Relaxed structures: In0.5625Al0.125Ga0.3125As/In0.5Al0.5As0.75P0.25 on InP(001)

Each layer is strained to the substrate's lattice, and an alloy is one quasirandom cell.

A superlattice of the two layers (Al14As43Ga9In25P5), relaxed in r2SCAN:
96
Lattice="8.3226 0 0 0 8.3226 0 0 0 34.9513" pbc="T T T"
Ga 4.172 4.195 0.694
Ga 8.308 4.204 0.692
In 0.003 8.285 0.731
Ga 4.159 8.285 0.726
As 6.238 4.189 2.053
As 2.083 4.251 2.059
As 2.191 8.222 2.192
As 6.131 8.304 2.165
In 2.114 2.116 3.595
Ga 2.122 6.195 3.599
In 6.195 2.12 3.656
In 6.204 6.208 3.705
As 0.02 2.077 5.132
As 0.136 6.236 5.053
As 4.024 6.126 5.177
As 4.124 2.187 5.253
In 0.074 4.176 6.669
Al 4.1 4.171 6.674
In 0.082 8.3 6.668
In 4.095 8.302 6.672
As 6.142 4.178 8.019
As 6.251 8.313 8.135
As 2.197 4.165 8.244
As 2.087 0.001 8.361
In 6.208 2.122 9.643
In 6.206 6.206 9.65
Ga 2.115 2.119 9.666
Al 2.113 6.21 9.659
As 0.106 2.185 11.073
As 0.099 6.134 11.051
As 4.054 2.082 11.179
As 4.059 6.24 11.158
Ga 0.065 4.173 12.516
Ga 4.104 4.174 12.53
In 0.057 8.308 12.523
Ga 4.1 8.307 12.533
As 6.247 4.15 13.782
As 6.135 0.013 13.887
As 2.084 4.241 13.981
As 2.186 8.231 14.068
In 6.203 2.118 15.431
In 6.212 6.207 15.389
In 2.117 2.098 15.509
Ga 2.122 6.214 15.481
As 0.069 6.251 16.847
As 8.298 2.064 16.981
As 4.105 6.138 16.961
As 4.184 2.175 17.096
Al 4.166 4.195 18.468
In 8.316 4.198 18.468
In 4.2 8.28 18.505
In 8.279 8.278 18.511
As 2.191 4.258 19.915
As 6.131 4.182 19.951
As 2.081 8.235 20.034
P 6.237 8.309 20.062
Al 6.207 2.065 21.306
Al 6.213 6.262 21.32
In 2.125 2.12 21.443
Al 2.118 6.212 21.393
As 8.3 6.134 22.647
As 8.177 2.184 22.762
As 4.195 6.248 22.765
As 4.322 2.073 22.896
Al 4.255 4.206 24.176
Al 8.228 4.198 24.158
Al 4.249 8.277 24.198
In 8.246 8.285 24.165
As 2.074 4.175 25.397
P 6.247 4.288 25.527
As 2.184 8.314 25.516
P 6.14 8.205 25.635
In 6.206 2.113 26.935
In 2.117 2.117 27.016
Al 6.253 6.217 26.967
In 2.067 6.211 27.057
P 8.179 6.247 28.366
As 8.295 2.07 28.485
As 4.301 6.137 28.475
As 4.191 2.18 28.601
In 8.248 4.235 29.937
Al 4.211 4.201 29.975
In 8.219 8.243 29.966
In 4.244 8.281 30.006
As 2.168 4.293 31.328
As 2.06 8.203 31.441
As 6.129 4.163 31.51
P 6.245 8.322 31.605
In 2.096 2.119 32.806
Al 2.106 6.213 32.847
Al 6.212 6.264 32.844
Al 6.216 2.06 32.87
As 8.318 6.15 34.142
As 4.162 6.251 34.241
As 4.228 2.068 34.341
As 8.242 2.175 34.259
